Relaxed structures from a DFT study of a free-standing (100) film of 2 cation layers cut from body-centred tetragonal (P42/mnm) GaN; indexed on a 5.5 × 5.5 × 3.2 Å cell, bare

They can include metastable forms, forms that only their symmetry keeps from distorting, and reference structures, such as a clean host or a free molecule. Many lattices were held, and may come from another functional. Learned potentials proposed many of the starting structures, and made any amorphous part.

A bulk crystal (GaN), relaxed in r2SCAN+rVV10 with the lattice free:
{"group": "P4_2/mnm", "cell": {"a": 5.469, "c": 3.188}, "sites": [["Ga", "4f", 0.1793, 0.8207, 0.5], ["N", "4g", 0.1829, 0.1829, 0.5]]}

A film (4 Ga and 4 N atoms), relaxed in r2SCAN+rVV10:
8
Lattice="3.1876 0 0 0 5.4695 0 0 0 17.1" pbc="T T F"
N 1.595 4.525 7.015
Ga 1.594 0.866 7.182
Ga 0.001 3.682 7.444
N 0.001 1.783 7.459
N 0 3.681 9.639
Ga 0 1.782 9.656
Ga 1.594 4.599 9.916
N 1.594 0.939 10.085

A film (4 Ga and 4 N atoms), relaxed in r2SCAN+rVV10:
8
Lattice="3.1876 0 0 0 5.4695 0 0 0 17.2" pbc="T T F"
N 0.776 5.015 6.982
Ga 2.37 0.441 7.088
N 2.371 2.242 7.499
Ga 0.777 3.245 7.531
Ga 2.37 2.237 9.669
N 0.777 3.24 9.701
Ga 0.776 5.041 10.112
N 2.37 0.467 10.218
